Relaxed point defects in OsPSb (P21/c)

Each is one defect in a periodic cell, named by the atoms that it adds and removes. Nearby atoms may have rearranged, and its site needn't be the most stable one. Unless it was free, the lattice is the bulk crystal's, which may come from another functional.

One Os vacancy (Os23P24Sb24, charge -1, atomic moments summing to 0.7 μB), loosely relaxed in r2SCAN+rVV10:
71
Lattice="-9.6884 0 5.3633 0.3692 6.3025 -10.7443 0.3692 -6.3025 -10.7443" pbc="T T T"
Sb 0.564 0.783 -17.82
Os -3.223 0.08 -17.424
P -1.122 -0.92 -16.901
P -4.088 0.915 -15.304
Sb -1.118 2.351 -15.126
Os -8.335 -0.082 -14.804
Os -1.983 -0.085 -14.784
Sb -5.786 -0.794 -14.395
P -2.795 -2.257 -14.237
P -5.776 2.261 -12.627
Sb -2.76 0.806 -12.441
Os -3.644 -3.063 -12.111
Os -6.582 0.085 -12.069
Os -0.243 0.097 -12.052
Os -3.67 3.241 -12.126
Sb -7.457 -2.356 -11.714
Sb -1.103 -2.329 -11.682
Sb -1.134 3.959 -11.713
P -4.47 -0.89 -11.553
P -1.116 -5.405 -9.945
P -7.445 0.898 -9.942
P -1.032 0.918 -9.874
Sb -4.467 -3.954 -9.789
Sb -4.461 2.356 -9.789
Os -8.268 -3.232 -9.393
Os -1.931 -3.241 -9.366
Os -5.332 -0.079 -9.436
Os -8.265 3.075 -9.381
Os -1.926 3.085 -9.376
Sb -9.126 -0.802 -8.991
Sb -2.776 -0.79 -9.007
Sb -2.82 5.508 -9.025
P -6.156 -2.252 -8.873
P -6.157 4.057 -8.859
P 0.164 4.082 -8.869
P 0.153 -2.325 -8.796
Sb 0.241 0.762 -7.388
P -9.115 -4.045 -7.261
P -2.775 2.244 -7.253
P -2.793 -4.059 -7.24
P -9.12 2.252 -7.245
Sb -6.137 -5.505 -7.104
Sb -6.132 0.803 -7.102
Os -0.66 3.213 -6.781
Os -7.006 -3.078 -6.74
Os -0.689 -3.094 -6.715
Os -3.606 0.082 -6.694
Os -7.021 3.224 -6.727
Sb -4.486 -2.343 -6.332
Sb -4.474 3.949 -6.33
P -1.487 -0.883 -6.216
P -7.837 5.401 -6.179
P -7.773 -0.866 -6.117
P -4.493 0.879 -4.571
Sb -7.825 -3.954 -4.412
Sb -1.469 2.337 -4.443
Sb -7.829 2.356 -4.387
Os -2.362 -0.078 -4.072
Os -5.317 -3.216 -4.018
Os -5.283 3.072 -4.009
Sb -6.362 -0.756 -3.763
P -3.207 -2.234 -3.504
P -6.125 2.244 -1.877
Sb -3.155 0.802 -1.739
Os -6.929 0.096 -1.28
Os -0.616 0.084 -1.325
Sb -7.834 -2.326 -0.963
P -4.855 -0.891 -0.836
P -7.823 0.895 0.765
Os -5.702 -0.083 1.332
Sb -9.511 -0.789 1.695

One Sb vacancy (Os24P24Sb23, charge -1), relaxed in r2SCAN+rVV10:
71
Lattice="-9.6884 0 5.3633 0.3692 6.3025 -10.7443 0.3692 -6.3025 -10.7443" pbc="T T T"
Sb 0.56 0.797 -17.841
Os -3.24 0.099 -17.435
P -1.134 -0.898 -16.925
P -4.099 0.928 -15.321
Sb -1.102 2.357 -15.165
Os -8.331 -0.088 -14.807
Os -2.002 -0.068 -14.801
Sb -5.798 -0.787 -14.405
P -2.797 -2.24 -14.218
P -5.781 2.241 -12.616
Sb -2.779 0.785 -12.455
Os -3.673 -3.083 -12.119
Os -6.594 0.073 -12.067
Os -0.263 0.075 -12.098
Os -3.673 3.216 -12.139
Sb -7.468 -2.357 -11.719
Sb -1.128 -2.351 -11.706
Sb -1.131 3.945 -11.722
P -4.491 -0.911 -11.551
P -1.12 -5.403 -9.944
P -7.453 0.91 -9.947
P -1.107 0.892 -9.947
Sb -4.467 -3.961 -9.777
Sb -4.471 2.351 -9.793
Os -8.257 -3.227 -9.374
Os -1.941 -3.231 -9.384
Os -5.357 -0.082 -9.42
Os -8.266 3.076 -9.395
Os -1.931 3.076 -9.396
Sb -9.133 -0.798 -9.02
Sb -2.815 -0.788 -9.03
Sb -2.824 5.499 -9.049
P -6.16 -2.25 -8.854
P 0.165 -2.239 -8.864
P 0.187 4.034 -8.873
P -6.162 4.055 -8.879
P -2.796 -4.034 -7.251
P -9.123 2.236 -7.277
P -2.785 2.269 -7.283
P -9.115 -4.054 -7.248
Sb -6.15 -5.51 -7.112
Sb -6.172 0.767 -7.076
Sb 0.223 0.79 -7.125
Os -0.686 -3.073 -6.754
Os -7.004 -3.083 -6.723
Os -3.627 0.095 -6.675
Os -7.018 3.214 -6.739
Os -0.693 3.231 -6.744
Sb -4.5 3.97 -6.374
Sb -4.502 -2.339 -6.303
P -1.49 -0.887 -6.198
P -7.841 5.388 -6.184
P -7.794 -0.906 -6.063
P -4.254 1.093 -4.668
Sb -7.822 -3.951 -4.405
Sb -7.815 2.274 -4.414
Sb -1.448 2.375 -4.404
Os -8.798 -0.099 -4.095
Os -2.393 -0.066 -4.054
Os -5.25 -3.314 -3.983
Os -5.263 3.022 -4.032
P -3.182 -2.259 -3.49
P -6.147 2.214 -1.876
Sb -3.182 0.775 -1.714
Os -0.62 0.078 -1.322
Os -6.986 0.124 -1.242
Sb -7.844 -2.298 -1.025
P -4.917 -0.898 -0.92
P -7.8 0.901 0.771
Os -5.693 -0.09 1.34
Sb -9.503 -0.781 1.701

One P vacancy (Os24P23Sb24, charge -3), relaxed in r2SCAN+rVV10:
71
Lattice="-9.6884 0 5.3633 0.3692 6.3025 -10.7443 0.3692 -6.3025 -10.7443" pbc="T T T"
Sb 0.576 0.761 -17.841
Os -3.225 0.083 -17.429
P -1.137 -0.932 -16.92
P -4.094 0.91 -15.308
Sb -1.108 2.371 -15.191
Os -8.317 -0.083 -14.81
Os -1.989 -0.07 -14.809
Sb -5.791 -0.793 -14.4
P -2.806 -2.242 -14.247
P -5.762 2.256 -12.634
Sb -2.77 0.804 -12.475
Os -3.657 -3.053 -12.113
Os -6.592 0.085 -12.071
Os -0.244 0.088 -12.082
Os -3.651 3.231 -12.131
Sb -7.478 -2.367 -11.718
Sb -1.126 -2.338 -11.703
Sb -1.126 3.962 -11.712
P -4.462 -0.888 -11.549
P -1.11 -5.407 -9.952
P -7.443 0.907 -9.948
P -1.11 0.897 -9.927
Sb -4.458 -3.946 -9.792
Sb -4.457 2.341 -9.799
Os -5.354 -0.085 -9.48
Os -8.272 -3.233 -9.38
Os -1.921 -3.234 -9.373
Os -8.274 3.075 -9.409
Os -1.931 3.078 -9.375
Sb -9.138 -0.797 -9.037
Sb -2.811 5.505 -9.021
P 0.206 -2.272 -8.902
P -6.145 -2.248 -8.874
Sb -2.755 -0.785 -8.894
P 0.181 4.037 -8.862
P -6.17 4.057 -8.888
P -9.106 -4.051 -7.254
P -9.12 2.259 -7.272
P -2.799 2.257 -7.252
P -2.764 -4.056 -7.25
Sb -6.131 -5.502 -7.127
Sb -6.116 0.804 -7.123
Sb 0.001 0.532 -7.002
Os -0.595 -3.17 -6.825
Os -6.987 -3.067 -6.771
Os -7.021 3.238 -6.759
Os -0.695 3.218 -6.75
Os -3.684 0.176 -6.689
Sb -4.419 -2.281 -6.301
Sb -4.492 3.964 -6.34
P -7.82 -0.89 -6.184
P -7.837 5.406 -6.226
P -4.472 0.908 -4.572
Sb -7.79 -3.965 -4.446
Sb -7.821 2.336 -4.414
Sb -1.487 2.336 -4.411
Os -8.707 -0.084 -4.075
Os -5.279 -3.224 -4.006
Os -5.298 3.094 -4.004
Os -2.433 -0.033 -3.949
Sb 0.057 -0.781 -3.788
Sb -6.162 -0.777 -3.66
P -3.181 -2.211 -3.514
P -6.135 2.253 -1.89
Sb -3.148 0.817 -1.704
Os -6.918 0.087 -1.328
Os -0.6 0.087 -1.296
Sb -7.814 -2.341 -0.982
P -4.846 -0.895 -0.819
P -7.834 0.887 0.78
Os -5.696 -0.082 1.296

One interstitial Os atom (Os25P24Sb24, charge +2), loosely relaxed in r2SCAN+rVV10:
73
Lattice="-9.6884 0 5.3633 0.3692 6.3025 -10.7443 0.3692 -6.3025 -10.7443" pbc="T T T"
Sb 0.506 0.807 -17.856
Os -3.259 0.096 -17.462
P -1.14 -0.898 -16.932
P -3.898 1.12 -15.53
Sb -1.079 2.387 -15.174
Os -8.376 -0.081 -14.826
Os -1.978 -0.075 -14.837
Sb -6.004 -1.031 -14.345
P -2.826 -2.249 -14.244
Os -4.449 0.721 -13.402
P -5.855 2.348 -12.587
Sb -2.297 1.128 -12.405
Os -3.674 -3.064 -12.128
Os -3.687 3.282 -12.125
Os -6.723 0.097 -11.997
Os -0.125 0.062 -12.009
Sb -7.5 -2.359 -11.695
Sb -1.118 -2.336 -11.715
P -4.594 -0.939 -11.656
Sb -1.098 4.01 -11.673
P -1.134 -5.376 -9.959
P -7.465 0.916 -9.919
P -1.08 0.891 -9.852
Sb -4.477 -3.945 -9.797
Sb -4.475 2.357 -9.784
Os -8.271 -3.221 -9.374
Os -1.943 -3.214 -9.409
Os -5.33 -0.075 -9.449
Os -8.26 3.087 -9.365
Os -1.937 3.076 -9.383
Sb -2.822 -0.794 -9.051
Sb -9.133 -0.786 -9.019
Sb -2.816 5.512 -9.049
P 0.172 -2.253 -8.867
P -6.16 -2.24 -8.882
P -6.15 4.064 -8.865
P 0.158 4.051 -8.866
P -9.116 -4.038 -7.261
P -2.803 -4.024 -7.31
P -2.788 2.259 -7.254
P -9.057 2.274 -7.228
Sb -6.168 -5.502 -7.117
Sb -6.11 0.813 -7.112
Sb 0.197 0.816 -7.074
Os -0.711 -3.06 -6.758
Os -7.002 -3.064 -6.733
Os -3.586 0.1 -6.702
Os -6.989 3.239 -6.734
Os -0.695 3.239 -6.741
Sb -4.486 -2.316 -6.384
Sb -4.473 3.959 -6.333
P -7.754 -0.915 -6.159
P -1.497 -0.888 -6.188
P -7.832 5.409 -6.192
P -4.437 0.895 -4.583
Sb -7.828 -3.957 -4.417
Sb -7.821 2.327 -4.417
Sb -1.485 2.37 -4.406
Os -2.344 -0.073 -4.057
Os -5.255 -3.194 -4.037
Os -8.687 -0.089 -4.027
Os -5.292 3.015 -4.021
Sb -6.148 -0.766 -3.659
P -3.158 -2.199 -3.503
P -6.142 2.237 -1.871
Sb -3.138 0.819 -1.734
Os -6.965 0.098 -1.317
Os -0.61 0.102 -1.331
Sb -7.912 -2.269 -0.939
P -4.853 -0.862 -0.813
P -7.819 0.923 0.803
Os -5.717 -0.076 1.312
Sb -9.504 -0.778 1.712

One interstitial Os atom (Os25P24Sb24, charge +4), loosely relaxed in r2SCAN+rVV10:
73
Lattice="-9.6884 0 5.3633 0.3692 6.3025 -10.7443 0.3692 -6.3025 -10.7443" pbc="T T T"
Sb 0.507 0.793 -17.851
Os -3.256 0.096 -17.459
P -1.151 -0.899 -16.924
P -3.914 1.11 -15.552
Sb -1.087 2.376 -15.168
Os -8.371 -0.088 -14.818
Os -2.014 -0.078 -14.813
Sb -6.02 -1.041 -14.418
P -2.816 -2.268 -14.251
Os -4.538 0.737 -13.426
P -5.813 2.466 -12.612
Sb -2.356 1.074 -12.372
Os -3.663 -3.037 -12.12
Os -3.667 3.277 -12.116
Os -6.684 0.088 -12.029
Os -0.145 0.06 -12.017
Sb -7.506 -2.347 -11.692
Sb -1.104 -2.344 -11.709
Sb -1.086 4.003 -11.678
P -4.556 -0.951 -11.558
P -1.133 -5.381 -9.961
P -7.462 0.897 -9.924
P -1.073 0.896 -9.85
Sb -4.469 -3.947 -9.794
Sb -4.469 2.37 -9.761
Os -5.325 -0.077 -9.473
Os -8.267 -3.218 -9.371
Os -1.932 -3.217 -9.399
Os -8.265 3.078 -9.373
Os -1.931 3.073 -9.386
Sb -9.148 -0.793 -9.018
Sb -2.798 -0.796 -9.027
Sb -2.81 5.51 -9.048
P 0.176 -2.251 -8.867
P -6.157 -2.245 -8.872
P 0.154 4.048 -8.868
P -6.158 4.066 -8.863
P -9.116 -4.042 -7.268
P -2.798 -4.029 -7.309
P -2.782 2.255 -7.252
P -9.07 2.267 -7.235
Sb -6.177 -5.502 -7.125
Sb -6.114 0.811 -7.112
Sb 0.2 0.822 -7.078
Os -0.701 -3.069 -6.75
Os -7.003 -3.066 -6.73
Os -3.587 0.1 -6.701
Os -6.997 3.236 -6.743
Os -0.694 3.244 -6.741
Sb -4.481 -2.319 -6.381
Sb -4.474 3.953 -6.349
P -7.763 -0.911 -6.165
P -1.493 -0.89 -6.181
P -7.844 5.402 -6.209
P -4.432 0.897 -4.588
Sb -7.843 -3.957 -4.434
Sb -7.824 2.322 -4.427
Sb -1.478 2.365 -4.409
Os -2.346 -0.071 -4.053
Os -5.237 -3.217 -4.012
Os -8.682 -0.092 -4.032
Os -5.287 3.017 -4.026
Sb -6.146 -0.756 -3.668
P -3.152 -2.181 -3.49
P -6.137 2.261 -1.886
Sb -3.139 0.826 -1.733
Os -6.954 0.108 -1.317
Os -0.608 0.105 -1.331
Sb -7.94 -2.25 -0.921
P -4.835 -0.855 -0.801
P -7.814 0.927 0.802
Os -5.716 -0.074 1.311
Sb -9.507 -0.779 1.711

One interstitial Os atom (Os25P24Sb24, charge -2), loosely relaxed in r2SCAN+rVV10:
73
Lattice="-9.6884 0 5.3633 0.3692 6.3025 -10.7443 0.3692 -6.3025 -10.7443" pbc="T T T"
Sb 0.549 0.84 -17.879
Os -3.232 0.1 -17.435
P -1.106 -0.901 -16.957
P -4.086 0.915 -15.304
Sb -0.9 2.34 -15.299
Os -1.961 -0.059 -14.859
Os -8.305 -0.08 -14.808
Sb -5.799 -0.8 -14.371
P -2.79 -2.21 -14.274
P -5.838 2.271 -12.573
Sb -2.806 0.803 -12.519
Os -0.317 0.124 -12.177
Os -3.654 -2.995 -12.135
Os -6.622 0.109 -12.054
Os -3.684 3.211 -12.095
Sb -1.142 -2.294 -11.756
Sb -7.45 -2.35 -11.709
Sb -1.122 3.976 -11.711
P -4.511 -0.869 -11.57
P -1.111 -5.385 -9.955
P -1.231 0.923 -10.002
P -7.438 0.93 -9.89
Sb -4.48 -3.955 -9.808
Sb -4.44 2.333 -9.744
Os -2.007 -3.231 -9.487
Os -8.26 -3.226 -9.375
Os -5.346 -0.082 -9.436
Os -1.932 3.08 -9.382
Os -8.136 3.066 -9.166
Sb -9.136 -0.789 -9.066
P 0.094 -2.261 -9.022
Sb -2.85 -0.803 -9.043
Sb -2.752 5.519 -8.998
P -6.15 -2.245 -8.882
P 0.198 4.047 -8.889
P -6.073 4.041 -8.764
P -9.109 -4.023 -7.258
P -2.845 -4.025 -7.294
P -2.759 2.253 -7.251
P -9.123 2.274 -7.231
Sb -6.126 -5.487 -7.063
Sb -6.11 0.809 -7.072
Os -0.774 -3.031 -7
Os -7.006 -3.044 -6.774
Os -0.633 3.234 -6.785
Os -3.608 0.096 -6.698
Os -6.94 3.237 -6.655
Sb -4.493 -2.318 -6.319
P -7.862 -0.863 -6.302
P -1.445 -0.877 -6.302
Sb -4.442 3.961 -6.304
P -7.79 5.389 -6.15
Sb -7.833 -3.97 -4.47
P -4.356 0.93 -4.473
Sb -1.426 2.362 -4.474
Sb -7.83 2.303 -4.426
Os -8.892 -0.091 -4.332
Os -2.196 -0.092 -4.183
Os -5.297 -3.232 -3.963
Os -5.277 3.058 -3.978
P -3.073 -2.343 -3.597
Sb -6.77 -1.033 -3.485
Os -4.469 -0.717 -2.746
Sb -9.371 0.775 -1.866
Sb -2.926 1.042 -1.818
P -6.124 2.226 -1.843
Os -0.566 0.104 -1.278
Os -6.884 0.089 -1.107
Sb -7.999 -2.384 -0.853
P -5.009 -1.113 -0.577
P -7.794 0.902 0.883
Os -5.628 -0.093 1.409
Sb -9.438 -0.821 1.758

One interstitial Os atom (Os25P24Sb24, charge -4), loosely relaxed in r2SCAN+rVV10:
73
Lattice="-9.6884 0 5.3633 0.3692 6.3025 -10.7443 0.3692 -6.3025 -10.7443" pbc="T T T"
Sb 0.554 0.843 -17.86
Os -3.222 0.099 -17.423
P -1.096 -0.902 -16.949
P -4.079 0.924 -15.296
Sb -0.893 2.361 -15.314
Os -1.96 -0.047 -14.853
Os -8.261 -0.087 -14.731
Sb -5.78 -0.796 -14.351
P -2.782 -2.212 -14.284
P -5.842 2.283 -12.561
Sb -2.804 0.812 -12.519
Os -3.623 -3.017 -12.161
Os -0.319 0.121 -12.173
Os -3.681 3.215 -12.086
Os -6.616 0.109 -12.035
Sb -1.128 -2.315 -11.758
Sb -7.45 -2.357 -11.686
Sb -1.116 4.006 -11.694
P -4.498 -0.889 -11.576
P -1.229 0.927 -10.008
P -1.113 -5.393 -9.917
P -7.445 0.941 -9.878
Sb -4.478 -3.969 -9.835
Sb -4.445 2.338 -9.749
Os -2.016 -3.238 -9.492
Os -5.354 -0.085 -9.45
Os -8.287 -3.248 -9.353
Os -1.937 3.085 -9.372
Sb -9.14 -0.796 -9.06
Sb -2.855 -0.808 -9.085
Os -8.154 3.071 -9.14
P 0.099 -2.267 -9.037
Sb -2.756 5.519 -8.989
P -6.154 -2.256 -8.895
P 0.207 4.055 -8.867
P -6.094 4.049 -8.764
P -2.842 -4.025 -7.294
P -2.767 2.246 -7.281
P -9.087 -4.056 -7.215
P -9.132 2.281 -7.211
Sb -6.113 -5.486 -7.052
Sb -6.122 0.81 -7.082
Os -0.775 -3.028 -7.023
Os -6.995 -3.044 -6.777
Os -3.641 0.101 -6.8
Os -0.625 3.23 -6.791
Os -6.929 3.239 -6.643
P -1.451 -0.867 -6.383
Sb -4.497 -2.31 -6.336
P -7.861 -0.867 -6.309
Sb -4.437 3.955 -6.3
P -7.737 5.389 -6.113
Sb -7.812 -3.975 -4.459
P -4.406 0.934 -4.496
Sb -1.452 2.339 -4.491
Os -2.329 -0.086 -4.384
Sb -7.835 2.312 -4.423
Os -8.884 -0.09 -4.341
Os -5.289 -3.22 -3.955
Os -5.29 3.062 -3.975
P -3.073 -2.294 -3.681
Sb -6.762 -1.023 -3.475
Sb 0.094 -0.79 -3.529
Os -4.458 -0.726 -2.731
Sb -9.362 0.775 -1.875
Sb -2.791 0.992 -1.908
P -6.106 2.217 -1.83
Os -6.89 0.089 -1.092
Os -0.454 0.111 -1.1
Sb -8.025 -2.367 -0.818
P -4.998 -1.097 -0.579
P -7.842 0.86 0.908
Os -5.636 -0.094 1.417

One interstitial Os atom (Os25P24Sb24, charge +3, atomic moments summing to 0.8 μB), loosely relaxed in r2SCAN+rVV10:
73
Lattice="-9.6884 0 5.3633 0.3692 6.3025 -10.7443 0.3692 -6.3025 -10.7443" pbc="T T T"
Sb 0.508 0.803 -17.855
Os -3.256 0.098 -17.461
P -1.144 -0.896 -16.927
P -3.907 1.114 -15.543
Sb -1.082 2.382 -15.171
Os -8.373 -0.083 -14.823
Os -1.994 -0.076 -14.821
Sb -6.012 -1.035 -14.381
P -2.821 -2.259 -14.247
Os -4.49 0.729 -13.416
P -5.839 2.406 -12.602
Sb -2.325 1.094 -12.378
Os -3.668 -3.054 -12.124
Os -3.675 3.274 -12.123
Os -6.701 0.098 -12.016
Os -0.133 0.06 -12.015
Sb -7.502 -2.351 -11.693
Sb -1.111 -2.34 -11.714
Sb -1.092 4.002 -11.676
P -4.573 -0.943 -11.607
P -1.134 -5.377 -9.96
P -7.464 0.906 -9.922
Sb -4.473 -3.947 -9.795
P -1.076 0.895 -9.847
Sb -4.471 2.363 -9.771
Os -5.328 -0.077 -9.462
Os -8.269 -3.222 -9.372
Os -1.938 -3.214 -9.405
Os -8.262 3.082 -9.37
Os -1.934 3.075 -9.383
Sb -9.139 -0.791 -9.019
Sb -2.811 -0.794 -9.039
Sb -2.812 5.512 -9.049
P 0.173 -2.251 -8.868
P -6.158 -2.244 -8.878
P -6.154 4.064 -8.864
P 0.156 4.051 -8.866
P -9.116 -4.042 -7.265
P -2.8 -4.025 -7.31
P -2.785 2.258 -7.251
P -9.062 2.27 -7.232
Sb -6.173 -5.504 -7.122
Sb -6.113 0.812 -7.113
Sb 0.199 0.821 -7.075
Os -0.705 -3.062 -6.755
Os -7.003 -3.067 -6.731
Os -3.587 0.099 -6.702
Os -6.992 3.237 -6.738
Os -0.695 3.243 -6.74
Sb -4.484 -2.317 -6.383
Sb -4.473 3.958 -6.34
P -7.758 -0.914 -6.162
P -1.495 -0.887 -6.185
P -7.839 5.405 -6.2
P -4.435 0.897 -4.586
Sb -7.838 -3.956 -4.426
Sb -7.823 2.325 -4.422
Sb -1.482 2.367 -4.407
Os -2.347 -0.072 -4.055
Os -5.25 -3.206 -4.024
Os -8.684 -0.09 -4.03
Os -5.29 3.017 -4.024
Sb -6.146 -0.761 -3.665
P -3.156 -2.192 -3.498
P -6.139 2.25 -1.877
Sb -3.139 0.822 -1.733
Os -6.958 0.102 -1.319
Os -0.611 0.102 -1.331
Sb -7.927 -2.257 -0.928
P -4.843 -0.86 -0.807
P -7.816 0.923 0.802
Os -5.716 -0.077 1.312
Sb -9.507 -0.78 1.712

One interstitial Os atom (Os25P24Sb24, charge -1, atomic moments summing to 0.8 μB), loosely relaxed in r2SCAN+rVV10:
73
Lattice="-9.6884 0 5.3633 0.3692 6.3025 -10.7443 0.3692 -6.3025 -10.7443" pbc="T T T"
Sb 0.549 0.838 -17.886
Os -3.23 0.101 -17.431
P -1.106 -0.899 -16.952
P -4.09 0.912 -15.309
Sb -0.881 2.344 -15.308
Os -1.961 -0.058 -14.854
Os -8.308 -0.081 -14.815
Sb -5.801 -0.798 -14.376
P -2.79 -2.211 -14.275
P -5.827 2.257 -12.582
Sb -2.804 0.798 -12.511
Os -0.315 0.126 -12.171
Os -3.659 -2.993 -12.136
Os -6.621 0.112 -12.058
Os -3.685 3.217 -12.103
Sb -1.143 -2.293 -11.754
Sb -7.455 -2.344 -11.714
Sb -1.109 3.973 -11.702
P -4.512 -0.87 -11.567
P -1.112 -5.385 -9.958
P -1.229 0.927 -9.999
P -7.436 0.933 -9.892
Sb -4.48 -3.955 -9.808
Sb -4.44 2.333 -9.741
Os -2.008 -3.229 -9.484
Os -8.256 -3.228 -9.383
Os -5.345 -0.082 -9.437
Os -1.931 3.084 -9.386
Os -8.131 3.067 -9.165
Sb -9.134 -0.79 -9.062
P 0.091 -2.26 -9.02
Sb -2.849 -0.801 -9.04
Sb -2.749 5.522 -8.995
P -6.152 -2.244 -8.888
P 0.199 4.049 -8.885
P -6.068 4.042 -8.762
P -9.108 -4.022 -7.264
P -2.843 -4.027 -7.296
P -9.118 2.272 -7.231
P -2.761 2.257 -7.25
Sb -6.126 -5.488 -7.066
Sb -6.114 0.806 -7.074
Os -0.772 -3.034 -6.999
Os -7.004 -3.046 -6.773
Os -0.637 3.231 -6.784
Os -3.607 0.097 -6.683
Os -6.941 3.235 -6.656
Sb -4.495 -2.322 -6.328
P -7.863 -0.866 -6.295
P -1.449 -0.877 -6.292
Sb -4.443 3.964 -6.306
P -7.792 5.389 -6.154
Sb -7.842 -3.972 -4.476
P -4.369 0.934 -4.483
Sb -1.426 2.359 -4.471
Sb -7.832 2.307 -4.426
Os -8.89 -0.089 -4.32
Os -2.205 -0.092 -4.162
Os -5.302 -3.234 -3.967
Os -5.277 3.06 -3.981
P -3.088 -2.383 -3.56
Sb -6.77 -1.045 -3.491
Os -4.465 -0.712 -2.754
Sb -9.379 0.775 -1.857
P -6.129 2.241 -1.854
Sb -2.926 1.051 -1.801
Os -0.572 0.103 -1.288
Os -6.874 0.09 -1.124
Sb -7.998 -2.381 -0.851
P -5.007 -1.114 -0.575
P -7.787 0.905 0.872
Os -5.625 -0.095 1.404
Sb -9.432 -0.814 1.754

One interstitial Os atom (Os25P24Sb24, charge -3, atomic moments summing to 0.8 μB), loosely relaxed in r2SCAN+rVV10:
73
Lattice="-9.6884 0 5.3633 0.3692 6.3025 -10.7443 0.3692 -6.3025 -10.7443" pbc="T T T"
Sb 0.551 0.842 -17.867
Os -3.224 0.101 -17.428
P -1.1 -0.903 -16.952
P -4.081 0.918 -15.299
Sb -0.901 2.349 -15.304
Os -1.959 -0.055 -14.855
Os -8.28 -0.085 -14.762
Sb -5.788 -0.797 -14.361
P -2.788 -2.212 -14.28
P -5.838 2.275 -12.565
Sb -2.805 0.804 -12.517
Os -0.317 0.124 -12.177
Os -3.638 -3.009 -12.149
Os -3.678 3.217 -12.094
Os -6.619 0.108 -12.043
Sb -1.136 -2.302 -11.755
Sb -7.45 -2.356 -11.696
Sb -1.114 3.996 -11.698
P -4.505 -0.881 -11.574
P -1.23 0.924 -10.004
P -1.108 -5.387 -9.93
P -7.445 0.937 -9.886
Sb -4.477 -3.962 -9.822
Sb -4.445 2.336 -9.749
Os -2.01 -3.234 -9.486
Os -8.276 -3.241 -9.362
Os -5.353 -0.084 -9.446
Os -1.937 3.082 -9.378
Os -8.151 3.074 -9.157
Sb -9.138 -0.795 -9.062
Sb -2.855 -0.807 -9.067
P 0.097 -2.265 -9.029
Sb -2.751 5.521 -8.992
P -6.153 -2.252 -8.889
P 0.202 4.049 -8.876
P -6.086 4.046 -8.766
P -2.842 -4.022 -7.294
P -2.765 2.249 -7.268
P -9.095 -4.037 -7.23
P -9.128 2.279 -7.221
Sb -6.117 -5.487 -7.058
Sb -6.119 0.811 -7.081
Os -0.771 -3.027 -7.008
Os -6.998 -3.043 -6.774
Os -3.63 0.098 -6.757
Os -0.629 3.23 -6.788
Os -6.937 3.239 -6.652
Sb -4.495 -2.314 -6.327
P -7.86 -0.864 -6.304
P -1.449 -0.87 -6.349
Sb -4.441 3.96 -6.304
P -7.76 5.39 -6.129
Sb -7.822 -3.975 -4.463
P -4.383 0.938 -4.491
Sb -1.441 2.346 -4.484
Sb -7.832 2.309 -4.425
Os -8.887 -0.09 -4.336
Os -2.277 -0.093 -4.303
Os -5.295 -3.229 -3.957
Os -5.282 3.062 -3.977
P -3.076 -2.328 -3.63
Sb -6.771 -1.032 -3.476
Os -4.467 -0.716 -2.756
Sb -9.365 0.776 -1.871
Sb -2.853 1.014 -1.859
P -6.114 2.222 -1.836
Os -0.496 0.113 -1.169
Os -6.884 0.09 -1.101
Sb -8.008 -2.375 -0.837
P -4.997 -1.1 -0.583
P -7.819 0.877 0.899
Os -5.629 -0.095 1.412
Sb -9.525 -0.804 1.8

One interstitial Sb atom (Os24P24Sb25, charge +1), loosely relaxed in r2SCAN+rVV10:
73
Lattice="-9.6884 0 5.3633 0.3692 6.3025 -10.7443 0.3692 -6.3025 -10.7443" pbc="T T T"
Sb 0.557 0.762 -17.925
Os -3.225 0.042 -17.437
P -1.118 -0.964 -16.969
Sb -0.629 2.051 -15.43
P -4.098 0.816 -15.322
Os -8.319 -0.135 -14.836
Os -1.939 -0.146 -14.838
Sb -5.8 -0.86 -14.377
P -2.815 -2.259 -14.255
P -5.85 2.228 -12.647
Sb -2.781 0.764 -12.507
Os -3.68 -3.05 -12.131
Os -6.617 0.062 -12.058
Os -0.273 0.079 -12.09
Os -3.709 3.243 -12.109
Sb -7.465 -2.383 -11.715
Sb -1.117 -2.33 -11.736
Sb -1.076 3.916 -11.676
P -4.507 -0.909 -11.576
P -1.126 0.868 -9.957
P -1.101 -5.437 -9.946
P -7.396 0.865 -9.89
Sb -4.482 -3.988 -9.783
Sb -4.422 2.287 -9.736
Os -1.982 -3.278 -9.497
Os -8.261 -3.271 -9.388
Os -5.316 -0.129 -9.446
Os -1.915 3.037 -9.389
Os -8.092 3.001 -9.173
Sb -2.807 -0.845 -9.067
P 0.149 -2.279 -8.982
Sb -9.11 -0.856 -9.016
Sb -2.781 5.478 -9.025
P -6.158 -2.286 -8.893
P 0.202 4.01 -8.866
P -6.071 3.999 -8.752
P -9.104 -4.074 -7.275
P -2.838 -4.089 -7.318
P -2.762 2.206 -7.26
P -9.087 2.225 -7.212
Sb -6.137 -5.537 -7.052
Sb 0.221 0.742 -7.137
Sb -6.125 0.761 -7.105
Os -0.773 -3.092 -7.017
Os -7.022 -3.096 -6.775
Os -0.664 3.187 -6.766
Os -3.591 0.046 -6.727
Os -6.95 3.193 -6.646
Sb -4.527 -2.384 -6.412
P -1.485 -0.954 -6.3
Sb -4.441 3.913 -6.315
P -7.839 -0.925 -6.229
P -7.785 5.342 -6.149
P -4.472 0.896 -4.663
Sb -7.867 -3.999 -4.464
Sb -1.452 2.337 -4.45
Sb -7.818 2.296 -4.394
Os -8.749 -0.116 -4.149
Os -2.325 -0.088 -4.088
Os -5.383 -3.359 -4.046
Os -5.276 3.012 -3.991
Sb -2.895 -2.652 -3.81
Sb -6.227 -0.87 -3.694
P -4.076 -0.865 -2.462
P -6.152 2.199 -1.864
Sb -2.863 1.075 -1.71
Os -0.577 0.042 -1.325
Os -6.982 0.035 -1.186
Sb -8.001 -2.444 -0.892
P -5.233 -1.204 -0.512
P -7.835 0.865 0.837
Os -5.684 -0.118 1.397
Sb -9.462 -0.885 1.725
